Relaxed structures: Pm-3m LaSn3(111) on I41/amd Sn(101)

2 cells of LaSn3(111) on 4 of Sn(101), with [10-1] along [10-1]; the film is strained by −0.3% and −1.7% in the plane and +1.0% along its normal. The learned potential PET-MAD placed the film on the substrate, for up to three pairs of terminations. DFT then relaxed up to 6 Å on each side of the interface, with the rest of the substrate held and the rest of the film rigid, and the same atoms of each slab alone.

The interface (10 La and 70 Sn atoms), relaxed in r2SCAN+rVV10:
80
Lattice="4.997 4.3863 0 -7.7005 8.7727 0 0 0 38.4" pbc="T T F"
Sn 0.109 3.974 6.592
Sn -3.741 8.36 6.592
Sn 0.682 8.36 6.592
Sn -3.168 12.746 6.592
Sn -2.132 5.889 7.197
Sn 2.292 5.889 7.197
Sn -5.982 10.275 7.197
Sn -1.558 10.275 7.197
Sn -1.006 2.998 9.26
Sn 3.417 2.998 9.26
Sn -4.857 7.385 9.26
Sn -0.433 7.385 9.26
Sn -3.209 4.948 9.925
Sn 1.215 4.948 9.925
Sn -7.059 9.334 9.925
Sn -2.636 9.334 9.925
Sn 2.294 2.013 12.054
Sn -1.557 6.4 12.054
Sn 2.867 6.4 12.054
Sn -0.983 10.786 12.054
Sn 0.082 3.955 12.753
Sn 4.505 3.955 12.753
Sn -3.768 8.341 12.753
Sn 0.655 8.341 12.753
Sn -6.538 9.787 14.843
Sn -2.716 5.374 14.878
Sn 1.669 5.381 14.852
Sn -2.18 9.749 14.914
Sn -1.067 2.897 15.452
Sn -0.497 7.336 15.527
Sn -4.946 7.35 15.495
Sn 3.358 2.993 15.553
Sn -3.844 4.483 17.615
Sn 0.451 4.248 17.691
Sn -3.369 8.683 17.713
Sn 4.774 4.268 17.972
Sn 2.537 6.299 18.076
Sn -1.209 10.616 18.064
Sn -1.579 6.361 18.209
Sn -5.682 10.528 18.18
Sn 1.12 3.358 20.759
La -2.101 4.236 20.831
Sn 3.476 5.312 20.795
Sn 0.359 6.476 20.752
Sn -2.991 7.511 20.793
Sn -0.235 9.847 20.805
La -3.453 10.813 20.819
Sn -5.94 8.606 20.858
La 0.38 1.428 23.613
Sn 2.96 3.522 23.621
Sn -0.308 4.691 23.605
Sn -3.406 5.696 23.629
Sn 2.188 6.84 23.567
La -0.987 7.977 23.611
Sn -4.144 9.088 23.605
Sn -1.623 11.269 23.583
Sn -0.899 2.852 26.351
La 1.603 5.043 26.355
Sn -1.568 6.141 26.358
La -4.745 7.236 26.355
Sn 0.925 8.334 26.356
Sn -2.25 9.432 26.351
Sn -5.424 10.527 26.356
Sn -2.92 12.721 26.358
La -2.183 4.311 29.033
La -3.535 10.89 29.033
Sn 1.016 3.274 29.13
Sn 3.433 5.397 29.131
Sn 0.377 6.437 29.128
Sn -2.915 7.59 29.131
Sn -5.972 8.63 29.128
Sn -0.336 9.854 29.13
La 0.413 1.361 31.696
La -0.939 7.94 31.696
Sn 2.771 3.714 31.876
Sn -0.142 4.681 31.886
Sn -3.578 5.907 31.876
Sn 2.196 6.732 31.882
Sn -4.153 8.925 31.882
Sn -1.494 11.26 31.886

The strained slab of Pm-3m LaSn3(111) alone (10 La and 30 Sn atoms), relaxed in r2SCAN+rVV10:
40
Lattice="4.997 4.3863 0 -7.7005 8.7727 0 0 0 25.6" pbc="T T F"
Sn 1.025 3.317 7.221
Sn 3.388 5.391 7.214
Sn 0.434 6.373 7.216
Sn -2.962 7.584 7.217
Sn -5.916 8.568 7.217
Sn -0.327 9.898 7.222
La -2.184 4.315 7.41
La -3.535 10.895 7.41
Sn 2.861 3.613 9.994
Sn -0.23 4.653 9.987
Sn -3.49 5.806 9.993
Sn 2.228 6.813 9.987
Sn -4.121 9.005 9.987
Sn -1.583 11.232 9.987
La 0.42 1.353 10.09
La -0.932 7.932 10.091
Sn -0.883 2.84 12.794
La 1.619 5.03 12.798
Sn -1.553 6.128 12.801
La -4.73 7.224 12.798
Sn 0.94 8.321 12.8
Sn -2.235 9.419 12.794
Sn -5.409 10.515 12.8
Sn -2.905 12.708 12.801
La -2.168 4.298 15.477
La -3.52 10.877 15.477
Sn 1.031 3.262 15.574
Sn 3.449 5.384 15.575
Sn 0.393 6.424 15.572
Sn -2.9 7.577 15.575
Sn -5.956 8.618 15.572
Sn -0.32 9.841 15.574
La 0.428 1.348 18.139
La -0.923 7.927 18.139
Sn 2.786 3.701 18.32
Sn -0.127 4.668 18.329
Sn -3.563 5.894 18.32
Sn 2.211 6.719 18.325
Sn -4.138 8.912 18.325
Sn -1.479 11.247 18.329
